Relaxed surfaces of HfZrN (P3m1)

Miller indices refer to the conventional cell with roughly a = 3.3 Å, c = 5.2 Å. A slab's termination, or an adsorbate's site, needn't be the most stable one. Unless it was free, the lattice is the bulk crystal's, which may come from another functional.

A (10-11) slab (4 Hf, 4 N and 4 Zr atoms, net moment 1.8 μB), relaxed in r2SCAN with the first 6 atoms held:
12
Lattice="3.255 0 0 1.6275 5.9281 0 0 0 22.8818" pbc="T T F"
Zr 1.627 1.694 6.309
N 3.255 0.171 6.415
Hf 3.255 4.598 6.768
Zr 3.255 0.445 8.73
N 3.255 4.771 8.932
Hf 1.627 3.24 9.172
Zr 3.255 5.034 11.235
N 1.627 3.414 11.417
Hf 3.255 1.858 11.567
Zr 1.627 3.604 13.617
N 3.255 2.009 13.883
Hf 1.627 0.566 13.958

A (10-11) slab (4 Hf, 4 N and 4 Zr atoms, net moment 1.8 μB), relaxed in r2SCAN with the first 6 atoms held:
12
Lattice="3.255 0 0 1.6275 5.9281 0 0 0 22.8818" pbc="T T F"
Hf 1.627 0.592 6.385
N 3.255 2.035 6.442
Zr 1.627 3.641 6.741
Hf 3.255 1.899 8.73
N 1.627 3.431 8.97
Zr 3.255 5.033 9.172
Hf 1.628 3.219 11.222
N 3.256 4.772 11.451
Zr 3.256 0.485 11.592
Hf 3.256 4.625 13.591
N 3.256 0.195 13.919
Zr 1.629 1.718 14.039

A (10-11) slab with H added as an adsorbate (1 H, 8 Hf, 8 N and 8 Zr atoms, net moment 2.7 μB), relaxed in r2SCAN with the first 12 atoms held:
25
Lattice="1.6275 5.9281 0 -6.5099 0 0 0 0 22.8818" pbc="T T F"
Hf -4.882 0.592 6.385
Hf -1.627 0.592 6.385
N -3.255 2.035 6.442
N 0 2.035 6.442
Zr -4.882 3.641 6.741
Zr -1.627 3.641 6.741
Hf -3.255 1.899 8.73
Hf 0 1.899 8.73
N -4.882 3.431 8.97
N -1.627 3.431 8.97
Zr -3.255 5.033 9.172
Zr 0 5.033 9.172
Hf -4.883 3.213 11.221
Hf -1.629 3.217 11.218
N 0 4.777 11.45
N -3.254 4.776 11.463
Zr -3.255 0.487 11.589
Zr 0.001 0.485 11.593
Hf -3.258 4.589 13.601
Hf 0.001 4.631 13.578
N -3.259 0.177 13.908
N 0.007 0.181 13.907
Zr -4.87 1.71 14.042
Zr -1.634 1.721 14.038
H -3.252 2.896 14.827
